Relaxed point defects in Zn3Cd2Se3S2 (Cmc21)

Each is one defect in a periodic cell, named by the atoms that it adds and removes. Nearby atoms may have rearranged, and its site needn't be the most stable one. Unless it was free, the lattice is the bulk crystal's, which may come from another functional.

Zn in place of one S atom (Cd12S11Se18Zn19, charge -3, atomic moments summing to 0.6 μB), relaxed in r2SCAN:
60
Lattice="0 7.0286 -6.6466 -10.1528 3.5143 0 0 7.0286 13.2932" pbc="T T T"
Se -1.874 5.845 -4.253
Se -8.271 9.459 -4.185
S -3.759 9.195 -3.859
Cd -6.032 8.274 -3.361
Zn -10.117 8.148 -3.324
Zn -1.89 8.089 -3.303
Se -8.294 4.634 -0.984
S -3.906 5.052 -0.875
S -6.216 8.53 -0.85
Se -10.11 8.13 -0.844
Se -1.861 8.151 -0.82
Se -8.217 11.699 -0.748
Zn -0.098 2.246 -0.056
Zn -1.937 5.83 -0.003
Zn -8.176 9.376 0.069
Zn -10.143 12.923 0.06
Cd -6.259 6.213 0.183
Cd -4.026 9.302 0.166
Cd -4.865 3.264 0.691
Zn -6.161 4.87 2.278
Se -0.038 2.403 2.45
Se -1.895 5.882 2.468
Se -8.047 9.361 2.511
Se -10.128 12.937 2.521
S -4.002 9.14 2.701
S -6.181 12.806 2.691
Cd -6.038 7.297 3.132
Zn -10.078 8.246 3.27
Zn -1.982 8.175 3.273
Zn -8.136 11.662 3.306
Zn -10.096 15.257 3.339
Zn -8.23 4.867 3.444
Cd -4.038 11.566 3.376
Cd -4.12 4.728 3.703
Se -1.935 8.125 5.767
Se -10.113 8.182 5.79
S -6.183 8.257 5.807
Se -8.18 11.67 5.787
Se -0.02 11.681 5.794
S -3.941 11.817 5.94
S -6.197 15.437 6.017
S -3.839 4.752 6.263
Zn -8.077 9.318 6.578
Zn -0.009 9.353 6.624
Zn -1.99 12.995 6.569
Zn -8.216 16.439 6.639
Zn -1.885 5.866 6.734
Cd -4.098 9.373 6.678
Cd -6.07 13.001 6.718
Cd -6.045 5.928 6.769
Se -8.152 9.401 9.051
Se -0.038 9.37 9.084
Se -1.905 5.935 9.193
S -3.934 9.251 9.223
S -6.227 12.814 9.247
Zn -8.195 11.712 9.899
Cd -4.034 11.683 9.982
Cd -6.049 8.196 10.149
Zn -1.989 8.223 10.11
Se -2.188 8.275 12.516

Zn in place of one Se atom (Cd12S12Se17Zn19, charge +2), loosely relaxed in r2SCAN:
60
Lattice="0 7.0286 -6.6466 -10.1528 3.5143 0 0 7.0286 13.2932" pbc="T T T"
Se -1.943 5.908 -4.206
Se -8.236 9.444 -4.213
S -3.986 9.303 -3.996
Zn -0.003 4.719 -3.319
Zn -2.309 8.023 -3.2
Cd -6.147 8.147 -3.219
Zn -7.875 11.567 -3.2
Se -8.138 4.591 -0.881
Se -1.94 8.137 -0.811
Se -10.143 8.167 -0.834
Se -8.201 11.651 -0.802
S -3.947 4.809 -0.682
S -6.194 8.325 -0.681
Zn 0 2.274 -0.632
Zn -1.988 5.797 0.011
Zn -8.154 9.317 0.024
Cd -4.078 2.408 0.102
Cd -6.088 5.926 0.102
Zn -10.146 12.874 0.097
Cd -4.07 9.436 0.169
Se -1.97 5.936 2.46
Se -8.162 9.428 2.471
Se -10.146 12.937 2.518
S -6.178 5.79 2.643
S -3.948 9.273 2.677
S -6.203 12.777 2.697
Zn -10.152 15.268 3.335
Zn -1.983 8.257 3.352
Zn -8.163 11.746 3.36
Cd -4.04 4.669 3.497
Cd -6.07 8.177 3.51
Zn -10.147 8.59 3.47
Cd -4.042 11.685 3.467
Zn -0.007 2.365 3.609
Se -1.939 8.131 5.797
Se -8.216 11.635 5.803
Se -0.001 11.647 5.802
Se -0.003 4.639 5.852
S -3.959 4.793 6.004
S -6.201 8.299 6.012
S -3.954 11.816 5.992
S -6.201 15.329 5.987
Zn -1.974 12.828 6.612
Zn -8.182 16.341 6.605
Zn -2.016 5.862 6.685
Zn -8.136 9.366 6.692
Zn -10.149 12.853 6.665
Cd -6.111 12.914 6.745
Cd -6.077 5.923 6.836
Cd -4.038 9.411 6.763
Se -1.948 5.914 9.12
Se -8.202 9.423 9.127
Se -10.149 12.944 9.148
S -3.952 9.26 9.293
S -6.193 12.791 9.287
Zn -1.996 8.209 9.934
Zn -8.143 11.721 9.926
Cd -6.097 8.166 10.1
Cd -4.065 11.65 10.07
Se -2.013 8.106 12.422

Zn in place of one Se atom (Cd12S12Se17Zn19, charge +4), relaxed in r2SCAN:
60
Lattice="0 7.0286 -6.6466 -10.1528 3.5143 0 0 7.0286 13.2932" pbc="T T T"
Se -1.925 5.854 -4.172
Se -8.155 9.393 -4.103
S -3.839 9.227 -3.995
Zn -1.896 8.118 -3.417
Zn -10.145 8.15 -3.389
Cd -5.993 8.086 -3.256
Se -0.057 4.538 -0.869
Se -8.201 4.561 -0.862
Se -1.921 8.155 -0.856
S -4.029 4.738 -0.662
S -6.131 8.273 -0.666
Zn -8.15 9.202 -0.714
Se -8.257 11.621 -0.702
Zn -2.086 5.701 -0.182
Zn -0.003 9.648 -0.163
Zn -10.144 5.707 -0.044
Cd -4.037 2.31 0.094
Cd -6.17 5.849 0.096
Cd -4.051 9.472 0.136
Zn -0.288 7.392 0.981
Se -1.769 6.007 2.378
Se -10.13 12.934 2.441
Se -10.078 5.846 2.452
S -3.892 9.307 2.644
S -6.227 5.736 2.664
S -6.127 12.764 2.698
Cd -4.18 4.501 3.45
Zn -8.162 4.639 3.378
Zn -10.131 15.49 3.418
Zn -0.357 4.408 3.45
Zn -1.981 8.32 3.475
Cd -3.993 11.684 3.584
Zn -8.106 12.286 3.591
Cd -5.63 7.9 3.671
Se -1.957 8.171 5.85
Se -10.143 8.344 5.758
Se -10.135 15.162 5.823
S -3.932 4.816 5.931
Se -8.192 11.677 5.853
S -6.189 8.269 6.028
S -6.213 15.318 6.025
S -3.947 11.8 6.061
Zn -2.031 5.907 6.704
Zn -8.087 9.398 6.676
Zn 0.001 9.362 6.707
Zn -1.969 12.832 6.665
Zn -8.167 16.35 6.694
Cd -6.066 12.942 6.83
Cd -6.057 5.877 6.85
Cd -4.049 9.43 6.872
Se -1.963 5.902 9.123
Se -8.151 9.414 9.104
Se -10.14 12.883 9.141
S -6.185 12.732 9.338
S -3.917 9.231 9.36
Zn -1.957 8.201 10.003
Zn -8.158 11.72 9.976
Cd -4.04 11.632 10.08
Cd -6.052 8.185 10.156
Se -1.948 8.084 12.447

Zn in place of one Se atom (Cd12S12Se17Zn19, charge -2), relaxed in r2SCAN:
60
Lattice="0 7.0286 -6.6466 -10.1528 3.5143 0 0 7.0286 13.2932" pbc="T T T"
Se -1.993 5.946 -4.242
Se -8.207 9.392 -4.21
S -3.914 9.322 -3.963
Zn -0.063 4.686 -3.441
Zn -1.985 8.207 -3.284
Cd -6.069 8.197 -3.196
Cd -4.012 4.691 -3.121
Se -0.128 4.544 -1.028
Se -8.22 11.667 -0.993
Se -8.187 4.629 -0.867
Se -1.942 8.145 -0.825
S -6.255 8.344 -0.701
S -3.939 4.844 -0.595
Zn -0.023 2.301 -0.062
Zn -8.374 9.287 -0.05
Zn -1.907 5.843 0.072
Zn -10.102 12.871 0.051
Cd -4.033 2.423 0.156
Cd -6.12 5.979 0.158
Cd -4.086 9.384 0.188
Zn -8.411 9.74 2.201
Se -0.03 2.248 2.389
Se -1.6 5.875 2.5
Se -0.002 9.465 2.509
S -6.094 5.737 2.666
S -4.127 9.112 2.709
S -6.104 12.904 2.681
Zn -8.104 4.705 3.227
Zn -2.019 8.218 3.23
Zn -0.045 11.747 3.298
Cd -3.845 4.768 3.406
Zn -9.557 7.911 3.389
Cd -4.067 11.542 3.372
Zn -7.98 11.666 3.385
Cd -6.883 8.107 3.603
Se -1.947 8.129 5.747
Se -0.007 11.67 5.791
Se -10.151 8.154 5.853
Se -8.17 11.692 5.877
S -3.961 11.808 5.934
S -3.952 4.771 5.973
S -6.176 15.357 5.994
S -6.201 8.296 6.096
Zn -1.988 5.832 6.644
Zn -0.003 9.333 6.616
Zn -2.005 12.855 6.598
Zn -8.174 16.377 6.638
Zn -8.176 9.365 6.703
Cd -4.029 9.398 6.738
Cd -6.156 5.838 6.775
Cd -6.077 12.939 6.802
Se -1.994 5.938 9.11
Se -0.01 9.396 9.076
Se -8.217 9.457 9.168
S -3.905 9.354 9.295
S -6.175 12.795 9.343
Zn -1.987 8.231 9.955
Zn -8.17 11.76 9.964
Cd -6.048 8.244 10.086
Se -1.989 8.123 12.406

Zn in place of one Se atom (Cd12S12Se17Zn19, charge -4), relaxed in r2SCAN:
60
Lattice="0 7.0286 -6.6466 -10.1528 3.5143 0 0 7.0286 13.2932" pbc="T T T"
Se -1.988 5.909 -4.245
Se -8.245 9.453 -4.21
S -3.907 9.283 -4.018
Zn -0.061 4.691 -3.368
Cd -6.078 8.202 -3.307
Zn -1.974 8.182 -3.308
Se -0.03 4.624 -0.961
Se -8.208 11.751 -1.036
Se -8.21 4.641 -0.846
Se -1.93 8.098 -0.838
S -6.159 8.353 -0.818
S -3.974 4.834 -0.633
Zn -0.018 2.384 0.002
Zn -8.098 9.49 -0.015
Cd -4.041 2.411 0.114
Zn -1.932 5.802 0.081
Zn -10.118 12.767 0.133
Cd -6.133 6.031 0.17
Cd -4.05 9.377 0.177
Zn -8.601 9.372 2.186
Se -0.098 2.357 2.445
Se -1.968 5.841 2.519
Se -9.931 12.814 2.564
S -6.259 5.946 2.662
S -3.829 9.191 2.68
S -6.09 12.867 2.669
Zn -8.185 4.818 3.179
Zn -1.84 8.172 3.242
Zn -7.731 11.253 3.27
Zn -0.032 11.611 3.267
Cd -4.176 4.739 3.372
Cd -6.506 8.671 3.435
Cd -4.035 11.58 3.384
Zn -9.924 8.18 3.586
Se -1.949 8.116 5.779
Se -8.207 11.593 5.788
Se -10.151 15.148 5.785
Se -0.065 4.57 6.039
S -3.968 4.764 5.965
S -3.954 11.811 5.954
S -6.199 15.325 5.985
S -6.199 8.292 6.095
Zn -10.131 12.807 6.618
Zn -1.98 12.847 6.596
Zn -8.187 16.375 6.641
Zn -2.041 5.832 6.69
Zn -8.18 9.323 6.725
Cd -6.154 12.872 6.742
Cd -6.135 5.86 6.767
Cd -4.049 9.388 6.759
Se -1.954 5.952 9.147
Se -10.143 12.922 9.088
Se -8.229 9.444 9.194
S -3.903 9.347 9.317
S -6.211 12.777 9.29
Zn -1.967 8.243 9.971
Zn -8.179 11.746 9.992
Cd -6.061 8.21 10.065
Cd -4.051 11.738 10.145
Se -1.946 8.132 12.42

Zn in place of one Se atom (Cd12S12Se17Zn19, charge +3, atomic moments summing to 0.6 μB), loosely relaxed in r2SCAN:
60
Lattice="0 7.0286 -6.6466 -10.1528 3.5143 0 0 7.0286 13.2932" pbc="T T T"
Se -1.939 5.889 -4.186
Se -8.189 9.42 -4.176
S -3.92 9.223 -4.002
Zn -10.148 8.199 -3.386
Zn -1.962 8.153 -3.35
Cd -6.092 8.145 -3.189
Se -8.222 4.586 -0.874
Se -0.051 4.59 -0.877
Se -1.941 8.126 -0.868
Se -8.186 11.706 -0.877
S -3.994 4.761 -0.655
S -6.225 8.337 -0.61
Zn -8.225 9.348 -0.32
Zn -0.016 2.254 -0.063
Zn -2.046 5.797 -0.129
Zn -0.014 9.394 -0.096
Cd -6.152 5.882 0.039
Cd -4.064 2.332 0.094
Cd -4.041 9.439 0.073
Zn -9.776 10.402 1.578
Se -10.136 5.854 2.422
Se -1.859 5.978 2.424
Se -10.126 12.886 2.434
S -6.213 5.757 2.605
S -3.882 9.326 2.615
S -6.127 12.771 2.644
Zn -8.17 4.673 3.285
Cd -4.146 4.539 3.413
Zn -1.983 8.298 3.44
Zn -10.129 15.414 3.374
Zn -0.408 4.382 3.506
Cd -5.647 7.926 3.621
Cd -3.991 11.7 3.55
Zn -8.086 12.262 3.573
Se -0.01 4.674 5.824
Se -1.947 8.151 5.83
Se -8.195 11.669 5.845
Se -10.151 15.164 5.794
S -3.931 4.814 5.917
S -6.184 8.314 5.991
S -3.954 11.822 6.036
S -6.224 15.315 5.979
Zn -8.146 9.359 6.634
Zn -8.178 16.361 6.65
Zn -2.007 5.868 6.674
Zn -0.007 9.37 6.692
Zn -1.971 12.856 6.655
Cd -6.057 5.903 6.777
Cd -4.031 9.442 6.836
Cd -6.076 12.953 6.845
Se -1.947 5.91 9.106
Se -8.165 9.417 9.078
Se -10.145 12.912 9.133
S -3.92 9.254 9.333
S -6.195 12.77 9.358
Zn -1.96 8.212 9.985
Zn -8.169 11.724 9.968
Cd -6.056 8.188 10.109
Cd -4.037 11.658 10.093
Se -1.964 8.107 12.429

Zn in place of one Se atom (Cd12S12Se17Zn19, charge -3, atomic moments summing to 0.5 μB), relaxed in r2SCAN:
60
Lattice="0 7.0286 -6.6466 -10.1528 3.5143 0 0 7.0286 13.2932" pbc="T T T"
Se -1.986 5.939 -4.244
Se -8.219 9.39 -4.208
S -3.898 9.305 -3.987
Zn -0.065 4.684 -3.41
Zn -1.968 8.206 -3.291
Cd -6.052 8.195 -3.244
Cd -4.018 4.705 -3.131
Se -0.094 4.567 -0.999
Se -8.237 11.681 -0.997
Se -8.193 4.634 -0.864
Se -1.948 8.139 -0.829
S -6.213 8.328 -0.764
S -3.945 4.847 -0.613
Zn -0.017 2.324 -0.025
Zn -8.281 9.31 -0.025
Cd -4.029 2.43 0.143
Zn -1.914 5.843 0.082
Zn -10.12 12.858 0.076
Cd -6.12 5.995 0.17
Cd -4.09 9.377 0.197
Zn -8.397 9.683 2.215
Se -0.034 2.29 2.416
Se -1.706 5.858 2.505
Se -10.112 12.976 2.53
S -6.138 5.716 2.656
S -4.03 9.118 2.706
S -6.121 12.902 2.689
Zn -8.135 4.719 3.226
Zn -1.964 8.199 3.225
Zn -0.062 11.744 3.286
Cd -3.915 4.767 3.399
Zn -9.576 8.024 3.425
Cd -4.095 11.532 3.37
Zn -7.983 11.609 3.364
Cd -6.778 8.212 3.508
Se -1.948 8.121 5.763
Se -0.003 11.663 5.788
Se -0.022 4.626 5.91
Se -8.172 11.67 5.866
S -3.958 11.804 5.94
S -3.969 4.763 5.983
S -6.177 15.357 5.986
S -6.204 8.276 6.095
Zn -10.149 12.833 6.614
Zn -1.998 12.852 6.596
Zn -8.175 16.381 6.641
Zn -2.011 5.82 6.662
Zn -8.175 9.343 6.695
Cd -4.048 9.382 6.734
Cd -6.173 5.827 6.778
Cd -6.091 12.928 6.778
Se -2.015 5.949 9.128
Se -0.009 9.399 9.08
Se -8.226 9.461 9.169
S -3.9 9.363 9.298
S -6.184 12.785 9.318
Zn -1.986 8.238 9.965
Zn -8.174 11.759 9.968
Cd -6.051 8.244 10.069
Se -1.974 8.127 12.415

One Cd vacancy (Cd23S24Se36Zn36, charge -2), relaxed in r2SCAN:
119
Lattice="0 0 -13.2932 10.1528 10.5428 0 10.1528 -10.5428 0" pbc="T T T"
Zn 8.197 -4.704 -13.288
Zn 10.143 -1.197 -13.287
Zn 18.338 -1.203 -13.287
Zn 12.13 2.318 -13.283
Zn 10.144 5.85 -13.285
Cd 14.204 -1.165 -13.184
Cd 6.095 -0.984 -13.195
Cd 16.298 2.365 -13.175
Cd 6.002 5.803 -13.205
Cd 14.202 5.921 -13.169
Se 10.168 -8.154 -10.838
Se 8.224 -4.62 -10.821
Se 12.109 -4.618 -10.837
Se 1.934 -1.094 -10.844
Se 10.161 -1.116 -10.809
Se 18.359 -1.102 -10.819
S 3.934 2.216 -10.816
Se 8.205 2.397 -10.84
Se 12.1 2.408 -10.818
Se 10.15 5.909 -10.81
S 6.218 -1.266 -10.641
S 14.103 -1.277 -10.631
S 16.366 2.236 -10.626
S 6.203 5.738 -10.64
S 14.103 5.756 -10.623
Zn 10.182 -5.851 -9.979
Zn 8.173 -2.31 -9.968
Zn 12.131 -2.341 -9.965
Zn 2.063 1.24 -10.003
Zn 10.132 1.204 -9.964
Zn 18.364 1.208 -9.971
Zn 8.166 4.688 -9.981
Zn 12.126 4.715 -9.967
Zn 10.17 8.235 -9.97
Cd 14.194 -6.017 -9.939
Cd 6.118 -5.881 -9.858
Cd 16.263 -2.405 -9.86
Cd 4.045 -2.337 -9.883
Cd 14.202 1.136 -9.853
Cd 6.005 1.193 -9.921
Se 10.157 -5.912 -7.493
Se 8.204 -2.402 -7.5
Se 12.097 -2.406 -7.498
Se 1.95 1.104 -7.52
Se 10.159 1.121 -7.487
Se 18.368 1.106 -7.501
Se 8.211 4.627 -7.504
Se 12.103 4.624 -7.501
Se 10.157 8.153 -7.492
S 14.098 -5.752 -7.367
S 6.214 1.29 -7.351
S 6.207 -5.75 -7.307
S 3.951 -2.227 -7.322
S 16.363 -2.241 -7.31
S 14.104 1.276 -7.305
Zn 10.177 -8.231 -6.629
Zn 8.188 -4.706 -6.637
Zn 12.146 -4.721 -6.638
Zn 1.98 -1.177 -6.628
Zn 10.153 -1.194 -6.628
Zn 18.332 -1.194 -6.632
Zn 8.169 2.323 -6.635
Zn 12.128 2.322 -6.634
Zn 10.15 5.84 -6.633
Cd 6.104 -1.102 -6.517
Cd 14.202 -1.148 -6.519
Cd 4.051 2.383 -6.536
Cd 16.271 2.374 -6.519
Cd 6.084 5.87 -6.522
Cd 14.201 5.909 -6.52
Se 10.174 -8.152 -4.162
Se 8.218 -4.615 -4.177
Se 12.129 -4.636 -4.179
Se 1.947 -1.091 -4.17
Se 10.161 -1.119 -4.159
Se 18.357 -1.107 -4.171
Se 8.194 2.4 -4.176
Se 12.102 2.408 -4.171
Se 10.152 5.908 -4.164
S 14.109 -1.281 -3.975
S 6.214 -1.245 -3.978
S 3.948 2.228 -4.016
S 16.365 2.237 -3.974
S 6.191 5.726 -3.982
S 14.106 5.762 -3.976
Zn 10.172 -5.834 -3.303
Zn 8.17 -2.31 -3.3
Zn 12.131 -2.34 -3.304
Zn 10.14 1.202 -3.303
Zn 18.356 1.201 -3.303
Zn 8.172 4.699 -3.296
Zn 12.129 4.714 -3.307
Zn 10.167 8.231 -3.306
Cd 6.118 -5.881 -3.19
Cd 16.269 -2.409 -3.18
Cd 4.056 -2.347 -3.179
Cd 14.202 1.134 -3.186
Zn 1.999 1.203 -3.183
Cd 14.197 -5.948 -3.064
Cd 6.08 1.171 -3.066
Se 10.158 -5.904 -0.84
Se 8.178 -2.393 -0.84
Se 12.089 -2.408 -0.849
Se 10.164 1.123 -0.837
Se 18.399 1.104 -0.845
Se 2.159 1.217 -0.786
Se 8.212 4.634 -0.841
Se 12.106 4.625 -0.845
Se 10.176 8.165 -0.84
S 14.076 -5.905 -0.589
S 6.207 -5.752 -0.648
S 16.369 -2.266 -0.643
S 3.96 -2.218 -0.647
S 14.116 1.275 -0.645
S 6.104 1.396 -0.595
Zn 1.991 -1.061 -0.051
Zn 10.292 -8.269 -0.049
Zn 12.211 -4.752 -0.032
Zn 8.113 2.283 -0.04
